Relaxed structures from a DFT study of CH2 adsorbed on Ir(111) precovered with 7.8 CH per nm²

They can include metastable forms and reference structures, such as a clean host or a free molecule. Learned potentials proposed many of the starting structures, and made any amorphous part.

A slab (C9H10Ir96), relaxed in rev-vdW-DF2 with the first 64 atoms held:
115
Lattice="10.9144 0 0 -5.4572 9.4522 0 0 0 27.5" pbc="T T F"
Ir 1.364 0.788 6
Ir 4.093 0.788 6
Ir 6.822 0.788 6
Ir 9.55 0.788 6
Ir 0 3.151 6
Ir 2.729 3.151 6
Ir 5.457 3.151 6
Ir 8.186 3.151 6
Ir -1.364 5.514 6
Ir 1.364 5.514 6
Ir 4.093 5.514 6
Ir 6.822 5.514 6
Ir -2.729 7.877 6
Ir 0 7.877 6
Ir 2.729 7.877 6
Ir 5.457 7.877 6
Ir 0 0 8.228
Ir 2.729 0 8.228
Ir 5.457 0 8.228
Ir 8.186 0 8.228
Ir -1.364 2.363 8.228
Ir 1.364 2.363 8.228
Ir 4.093 2.363 8.228
Ir 6.822 2.363 8.228
Ir -2.729 4.726 8.228
Ir 0 4.726 8.228
Ir 2.729 4.726 8.228
Ir 5.457 4.726 8.228
Ir -4.093 7.089 8.228
Ir -1.364 7.089 8.228
Ir 1.364 7.089 8.228
Ir 4.093 7.089 8.228
Ir 0 1.575 10.456
Ir 2.729 1.575 10.456
Ir 5.457 1.575 10.456
Ir 8.186 1.575 10.456
Ir -1.364 3.938 10.456
Ir 1.364 3.938 10.456
Ir 4.093 3.938 10.456
Ir 6.822 3.938 10.456
Ir -2.729 6.301 10.456
Ir 0 6.301 10.456
Ir 2.729 6.301 10.456
Ir 5.457 6.301 10.456
Ir -4.093 8.665 10.456
Ir -1.364 8.665 10.456
Ir 1.364 8.665 10.456
Ir 4.093 8.665 10.456
Ir 1.364 0.788 12.684
Ir 4.093 0.788 12.684
Ir 6.822 0.788 12.684
Ir 9.55 0.788 12.684
Ir 0 3.151 12.684
Ir 2.729 3.151 12.684
Ir 5.457 3.151 12.684
Ir 8.186 3.151 12.684
Ir -1.364 5.514 12.684
Ir 1.364 5.514 12.684
Ir 4.093 5.514 12.684
Ir 6.822 5.514 12.684
Ir -2.729 7.877 12.684
Ir 0 7.877 12.684
Ir 2.729 7.877 12.684
Ir 5.457 7.877 12.684
Ir 5.451 0.025 14.913
Ir 1.39 2.35 14.927
Ir -1.36 2.363 14.928
Ir 4.093 2.368 14.894
Ir 6.831 2.356 14.898
Ir 0.015 4.726 14.911
Ir 2.733 4.726 14.877
Ir 5.46 4.716 14.922
Ir 8.176 4.72 14.87
Ir -1.383 7.075 14.9
Ir 1.356 7.085 14.865
Ir 4.093 7.073 14.887
Ir 6.813 7.083 14.883
Ir -5.447 9.446 14.911
Ir -2.712 9.443 14.872
Ir 2.749 9.447 14.899
Ir 6.874 3.927 17.096
Ir -0.007 6.33 17.141
Ir 5.441 6.311 17.124
Ir -1.342 8.632 17.126
Ir 1.351 8.635 17.1
Ir 4.118 8.675 17.133
Ir 2.764 1.551 17.212
Ir -1.32 3.949 17.244
Ir 1.351 3.903 17.222
Ir 4.13 3.96 17.224
Ir 2.758 6.319 17.235
Ir -4.085 8.662 17.222
Ir -0.034 1.581 17.292
Ir 5.546 1.568 17.284
Ir -2.7 6.272 17.261
Ir 8.152 1.508 17.354
C 1.302 7.143 18.422
C 6.739 7.057 18.445
C -2.653 9.4 18.435
C 9.559 0.649 18.527
C 4.129 2.372 18.468
C 0.023 3.181 18.547
C 8.161 4.645 18.471
C 2.725 4.728 18.469
C 6.814 1.517 18.937
H 6.719 7.023 19.543
H 1.258 7.152 19.52
H -2.581 9.363 19.53
H 6.777 0.611 19.556
H 9.568 0.585 19.622
H 4.102 2.373 19.565
H 6.809 2.426 19.555
H 0.006 3.192 19.644
H 8.086 4.624 19.567
H 2.711 4.707 19.566

A slab (C9H10Ir96), relaxed in rev-vdW-DF2 with the first 64 atoms held:
115
Lattice="10.9144 0 0 -5.4572 9.4522 0 0 0 27.5" pbc="T T F"
Ir 1.364 0.788 6
Ir 4.093 0.788 6
Ir 6.822 0.788 6
Ir 9.55 0.788 6
Ir 0 3.151 6
Ir 2.729 3.151 6
Ir 5.457 3.151 6
Ir 8.186 3.151 6
Ir -1.364 5.514 6
Ir 1.364 5.514 6
Ir 4.093 5.514 6
Ir 6.822 5.514 6
Ir -2.729 7.877 6
Ir 0 7.877 6
Ir 2.729 7.877 6
Ir 5.457 7.877 6
Ir 0 0 8.228
Ir 2.729 0 8.228
Ir 5.457 0 8.228
Ir 8.186 0 8.228
Ir -1.364 2.363 8.228
Ir 1.364 2.363 8.228
Ir 4.093 2.363 8.228
Ir 6.822 2.363 8.228
Ir -2.729 4.726 8.228
Ir 0 4.726 8.228
Ir 2.729 4.726 8.228
Ir 5.457 4.726 8.228
Ir -4.093 7.089 8.228
Ir -1.364 7.089 8.228
Ir 1.364 7.089 8.228
Ir 4.093 7.089 8.228
Ir 0 1.575 10.456
Ir 2.729 1.575 10.456
Ir 5.457 1.575 10.456
Ir 8.186 1.575 10.456
Ir -1.364 3.938 10.456
Ir 1.364 3.938 10.456
Ir 4.093 3.938 10.456
Ir 6.822 3.938 10.456
Ir -2.729 6.301 10.456
Ir 0 6.301 10.456
Ir 2.729 6.301 10.456
Ir 5.457 6.301 10.456
Ir -4.093 8.665 10.456
Ir -1.364 8.665 10.456
Ir 1.364 8.665 10.456
Ir 4.093 8.665 10.456
Ir 1.364 0.788 12.684
Ir 4.093 0.788 12.684
Ir 6.822 0.788 12.684
Ir 9.55 0.788 12.684
Ir 0 3.151 12.684
Ir 2.729 3.151 12.684
Ir 5.457 3.151 12.684
Ir 8.186 3.151 12.684
Ir -1.364 5.514 12.684
Ir 1.364 5.514 12.684
Ir 4.093 5.514 12.684
Ir 6.822 5.514 12.684
Ir -2.729 7.877 12.684
Ir 0 7.877 12.684
Ir 2.729 7.877 12.684
Ir 5.457 7.877 12.684
Ir 0.004 0.003 14.897
Ir 5.457 0.017 14.886
Ir 8.198 0.012 14.908
Ir -1.371 2.374 14.878
Ir 1.367 2.351 14.911
Ir 4.103 2.362 14.891
Ir 6.816 2.36 14.923
Ir -2.721 4.749 14.9
Ir 0.006 4.714 14.902
Ir 2.744 4.71 14.903
Ir 5.469 4.716 14.874
Ir -4.088 7.088 14.884
Ir -1.369 7.099 14.873
Ir 1.36 7.085 14.904
Ir 4.11 7.078 14.908
Ir -2.719 9.443 14.93
Ir -1.38 3.879 17.122
Ir 1.383 3.991 17.123
Ir 6.845 3.959 17.091
Ir -1.293 8.608 17.129
Ir 1.4 8.645 17.123
Ir 4.051 8.598 17.139
Ir 2.71 1.539 17.218
Ir 0.004 1.555 17.238
Ir 4.093 3.9 17.223
Ir 5.459 6.298 17.22
Ir -4.119 8.692 17.221
Ir 5.49 1.484 17.306
Ir 8.149 1.567 17.31
Ir -0.007 6.238 17.263
Ir -2.705 6.29 17.26
Ir 2.713 6.284 17.32
C 5.514 4.676 18.418
C 1.361 0.786 18.534
C 4.053 2.308 18.489
C -1.343 2.414 18.489
C 1.329 5.409 18.536
C -1.315 7.139 18.489
C 6.798 7.126 18.481
C 2.726 7.95 18.479
C 6.821 1.523 18.914
H 6.864 0.625 19.545
H 6.774 2.436 19.524
H 5.596 4.634 19.512
H 1.366 0.782 19.63
H 4.061 2.334 19.585
H -1.339 2.477 19.584
H 1.314 5.365 19.632
H -4.099 7.115 19.579
H -1.35 7.204 19.585
H 2.695 8.03 19.574

A slab (C9H10Ir96), relaxed in rev-vdW-DF2 with the first 64 atoms held:
115
Lattice="10.9144 0 0 -5.4572 9.4522 0 0 0 27.5" pbc="T T F"
Ir 1.364 0.788 6
Ir 4.093 0.788 6
Ir 6.822 0.788 6
Ir 9.55 0.788 6
Ir 0 3.151 6
Ir 2.729 3.151 6
Ir 5.457 3.151 6
Ir 8.186 3.151 6
Ir -1.364 5.514 6
Ir 1.364 5.514 6
Ir 4.093 5.514 6
Ir 6.822 5.514 6
Ir -2.729 7.877 6
Ir 0 7.877 6
Ir 2.729 7.877 6
Ir 5.457 7.877 6
Ir 0 0 8.228
Ir 2.729 0 8.228
Ir 5.457 0 8.228
Ir 8.186 0 8.228
Ir -1.364 2.363 8.228
Ir 1.364 2.363 8.228
Ir 4.093 2.363 8.228
Ir 6.822 2.363 8.228
Ir -2.729 4.726 8.228
Ir 0 4.726 8.228
Ir 2.729 4.726 8.228
Ir 5.457 4.726 8.228
Ir -4.093 7.089 8.228
Ir -1.364 7.089 8.228
Ir 1.364 7.089 8.228
Ir 4.093 7.089 8.228
Ir 0 1.575 10.456
Ir 2.729 1.575 10.456
Ir 5.457 1.575 10.456
Ir 8.186 1.575 10.456
Ir -1.364 3.938 10.456
Ir 1.364 3.938 10.456
Ir 4.093 3.938 10.456
Ir 6.822 3.938 10.456
Ir -2.729 6.301 10.456
Ir 0 6.301 10.456
Ir 2.729 6.301 10.456
Ir 5.457 6.301 10.456
Ir -4.093 8.665 10.456
Ir -1.364 8.665 10.456
Ir 1.364 8.665 10.456
Ir 4.093 8.665 10.456
Ir 1.364 0.788 12.684
Ir 4.093 0.788 12.684
Ir 6.822 0.788 12.684
Ir 9.55 0.788 12.684
Ir 0 3.151 12.684
Ir 2.729 3.151 12.684
Ir 5.457 3.151 12.684
Ir 8.186 3.151 12.684
Ir -1.364 5.514 12.684
Ir 1.364 5.514 12.684
Ir 4.093 5.514 12.684
Ir 6.822 5.514 12.684
Ir -2.729 7.877 12.684
Ir 0 7.877 12.684
Ir 2.729 7.877 12.684
Ir 5.457 7.877 12.684
Ir 5.448 0.019 14.91
Ir 8.195 0 14.911
Ir 1.381 2.348 14.886
Ir -1.362 2.368 14.935
Ir 4.093 2.355 14.887
Ir 6.825 2.357 14.897
Ir 0.014 4.721 14.875
Ir 2.724 4.722 14.92
Ir 5.463 4.72 14.922
Ir 8.182 4.727 14.862
Ir -4.085 7.085 14.881
Ir -1.367 7.064 14.943
Ir 1.358 7.096 14.865
Ir 4.1 7.073 14.888
Ir -5.444 9.449 14.909
Ir -2.709 9.443 14.885
Ir 1.335 3.886 17.129
Ir 6.882 3.926 17.088
Ir 1.351 8.614 17.099
Ir -1.328 8.653 17.132
Ir 4.101 8.711 17.145
Ir -0.025 1.567 17.167
Ir 2.741 1.613 17.218
Ir -1.348 3.946 17.224
Ir 4.106 3.978 17.218
Ir -2.739 6.3 17.244
Ir 2.775 6.312 17.242
Ir 5.426 6.315 17.232
Ir -4.087 8.671 17.218
Ir 5.542 1.574 17.291
Ir 0.031 6.305 17.261
Ir 8.175 1.54 17.355
C -2.658 9.439 18.419
C 9.639 0.733 18.502
C 4.116 2.419 18.478
C 0.075 4.66 18.469
C 8.137 4.669 18.453
C 4.105 5.513 18.541
C 6.776 7.108 18.49
C 1.414 7.172 18.482
C 6.824 1.516 18.933
H 6.806 0.603 19.543
H -2.59 9.405 19.514
H 9.703 0.671 19.595
H 4.114 2.405 19.575
H 6.813 2.42 19.559
H 0.116 4.649 19.566
H 8.092 4.663 19.551
H 4.106 5.512 19.637
H 6.804 7.104 19.587
H 1.415 7.209 19.579

A slab (C9H10Ir96), relaxed in rev-vdW-DF2 with the first 64 atoms held:
115
Lattice="10.9144 0 0 -5.4572 9.4522 0 0 0 27.5" pbc="T T F"
Ir 1.364 0.788 6
Ir 4.093 0.788 6
Ir 6.822 0.788 6
Ir 9.55 0.788 6
Ir 0 3.151 6
Ir 2.729 3.151 6
Ir 5.457 3.151 6
Ir 8.186 3.151 6
Ir -1.364 5.514 6
Ir 1.364 5.514 6
Ir 4.093 5.514 6
Ir 6.822 5.514 6
Ir -2.729 7.877 6
Ir 0 7.877 6
Ir 2.729 7.877 6
Ir 5.457 7.877 6
Ir 0 0 8.228
Ir 2.729 0 8.228
Ir 5.457 0 8.228
Ir 8.186 0 8.228
Ir -1.364 2.363 8.228
Ir 1.364 2.363 8.228
Ir 4.093 2.363 8.228
Ir 6.822 2.363 8.228
Ir -2.729 4.726 8.228
Ir 0 4.726 8.228
Ir 2.729 4.726 8.228
Ir 5.457 4.726 8.228
Ir -4.093 7.089 8.228
Ir -1.364 7.089 8.228
Ir 1.364 7.089 8.228
Ir 4.093 7.089 8.228
Ir 0 1.575 10.456
Ir 2.729 1.575 10.456
Ir 5.457 1.575 10.456
Ir 8.186 1.575 10.456
Ir -1.364 3.938 10.456
Ir 1.364 3.938 10.456
Ir 4.093 3.938 10.456
Ir 6.822 3.938 10.456
Ir -2.729 6.301 10.456
Ir 0 6.301 10.456
Ir 2.729 6.301 10.456
Ir 5.457 6.301 10.456
Ir -4.093 8.665 10.456
Ir -1.364 8.665 10.456
Ir 1.364 8.665 10.456
Ir 4.093 8.665 10.456
Ir 1.364 0.788 12.684
Ir 4.093 0.788 12.684
Ir 6.822 0.788 12.684
Ir 9.55 0.788 12.684
Ir 0 3.151 12.684
Ir 2.729 3.151 12.684
Ir 5.457 3.151 12.684
Ir 8.186 3.151 12.684
Ir -1.364 5.514 12.684
Ir 1.364 5.514 12.684
Ir 4.093 5.514 12.684
Ir 6.822 5.514 12.684
Ir -2.729 7.877 12.684
Ir 0 7.877 12.684
Ir 2.729 7.877 12.684
Ir 5.457 7.877 12.684
Ir 5.466 0 14.917
Ir -1.354 2.366 14.904
Ir 1.371 2.361 14.917
Ir 4.09 2.362 14.893
Ir 6.828 2.354 14.912
Ir 0 4.722 14.901
Ir 2.733 4.731 14.882
Ir 5.437 4.713 14.909
Ir 8.171 4.721 14.866
Ir -4.09 7.097 14.912
Ir -1.355 7.078 14.909
Ir 1.383 7.079 14.907
Ir 4.108 7.081 14.879
Ir 2.747 9.446 14.909
Ir 5.452 9.445 14.878
Ir -2.732 9.451 14.888
Ir 2.792 1.543 17.047
Ir 8.146 1.539 17.126
Ir 6.878 3.985 17.101
Ir 5.467 6.275 17.116
Ir 0.045 6.361 17.134
Ir 0.001 1.602 17.221
Ir -1.338 3.941 17.235
Ir 1.342 3.923 17.215
Ir 2.737 6.283 17.209
Ir -4.048 8.692 17.243
Ir 4.12 8.671 17.216
Ir 5.457 1.622 17.335
Ir 4.133 3.885 17.289
Ir -2.732 6.305 17.252
Ir -1.385 8.647 17.327
Ir 1.337 8.696 17.275
C 4.16 7.049 18.42
C 0.022 0.043 18.491
C 6.904 0.851 18.522
C 0.006 3.151 18.532
C 2.693 4.701 18.477
C 8.155 4.693 18.484
C 0.027 7.79 18.521
C -2.791 7.846 18.563
C 4.729 2.747 18.918
H 3.909 2.298 19.502
H 4.229 7.004 19.516
H 0.014 0.019 19.588
H 6.951 0.864 19.618
H 0.012 3.152 19.629
H 5.491 3.186 19.577
H 2.702 4.71 19.574
H 8.105 4.666 19.581
H 0.02 7.734 19.616
H -2.794 7.824 19.66

A slab (C9H10Ir96), relaxed in rev-vdW-DF2 with the first 64 atoms held:
115
Lattice="10.9144 0 0 -5.4572 9.4522 0 0 0 27.5" pbc="T T F"
Ir 1.364 0.788 6
Ir 4.093 0.788 6
Ir 6.822 0.788 6
Ir 9.55 0.788 6
Ir 0 3.151 6
Ir 2.729 3.151 6
Ir 5.457 3.151 6
Ir 8.186 3.151 6
Ir -1.364 5.514 6
Ir 1.364 5.514 6
Ir 4.093 5.514 6
Ir 6.822 5.514 6
Ir -2.729 7.877 6
Ir 0 7.877 6
Ir 2.729 7.877 6
Ir 5.457 7.877 6
Ir 0 0 8.228
Ir 2.729 0 8.228
Ir 5.457 0 8.228
Ir 8.186 0 8.228
Ir -1.364 2.363 8.228
Ir 1.364 2.363 8.228
Ir 4.093 2.363 8.228
Ir 6.822 2.363 8.228
Ir -2.729 4.726 8.228
Ir 0 4.726 8.228
Ir 2.729 4.726 8.228
Ir 5.457 4.726 8.228
Ir -4.093 7.089 8.228
Ir -1.364 7.089 8.228
Ir 1.364 7.089 8.228
Ir 4.093 7.089 8.228
Ir 0 1.575 10.456
Ir 2.729 1.575 10.456
Ir 5.457 1.575 10.456
Ir 8.186 1.575 10.456
Ir -1.364 3.938 10.456
Ir 1.364 3.938 10.456
Ir 4.093 3.938 10.456
Ir 6.822 3.938 10.456
Ir -2.729 6.301 10.456
Ir 0 6.301 10.456
Ir 2.729 6.301 10.456
Ir 5.457 6.301 10.456
Ir -4.093 8.665 10.456
Ir -1.364 8.665 10.456
Ir 1.364 8.665 10.456
Ir 4.093 8.665 10.456
Ir 1.364 0.788 12.684
Ir 4.093 0.788 12.684
Ir 6.822 0.788 12.684
Ir 9.55 0.788 12.684
Ir 0 3.151 12.684
Ir 2.729 3.151 12.684
Ir 5.457 3.151 12.684
Ir 8.186 3.151 12.684
Ir -1.364 5.514 12.684
Ir 1.364 5.514 12.684
Ir 4.093 5.514 12.684
Ir 6.822 5.514 12.684
Ir -2.729 7.877 12.684
Ir 0 7.877 12.684
Ir 2.729 7.877 12.684
Ir 5.457 7.877 12.684
Ir 5.443 0.005 14.934
Ir -1.364 2.361 14.921
Ir 1.382 2.355 14.916
Ir 4.097 2.362 14.892
Ir 6.827 2.353 14.906
Ir 0.009 4.734 14.913
Ir 2.729 4.716 14.873
Ir 5.476 4.716 14.891
Ir 8.183 4.727 14.876
Ir -4.089 7.087 14.902
Ir -1.372 7.084 14.901
Ir 1.365 7.093 14.865
Ir 4.096 7.082 14.874
Ir -5.442 9.444 14.903
Ir -2.722 9.446 14.878
Ir 2.743 9.45 14.897
Ir 1.35 3.902 17.147
Ir 6.86 3.925 17.086
Ir 4.108 3.985 17.143
Ir 5.401 6.285 17.149
Ir 1.394 8.616 17.097
Ir 4.121 8.679 17.133
Ir 2.753 1.585 17.208
Ir -1.327 3.922 17.233
Ir 0.055 6.294 17.229
Ir 2.794 6.254 17.154
Ir -4.097 8.676 17.214
Ir -1.336 8.662 17.236
Ir -0.027 1.577 17.29
Ir 5.53 1.565 17.278
Ir -2.725 6.265 17.312
Ir 8.142 1.505 17.353
C 4.113 2.469 18.436
C 1.501 7.106 18.42
C 2.723 0.029 18.471
C 9.557 0.657 18.526
C 0.066 3.2 18.513
C 8.145 4.572 18.471
C -1.281 7.097 18.5
C 6.671 7.089 18.454
C 6.792 1.505 18.93
H 6.754 0.592 19.54
H 4.114 2.494 19.533
H 1.508 7.157 19.517
H 2.743 0.004 19.569
H 9.571 0.59 19.621
H 6.79 2.408 19.555
H 0.082 3.227 19.61
H 8.099 4.537 19.569
H -1.265 7.111 19.598
H 6.65 7.081 19.552
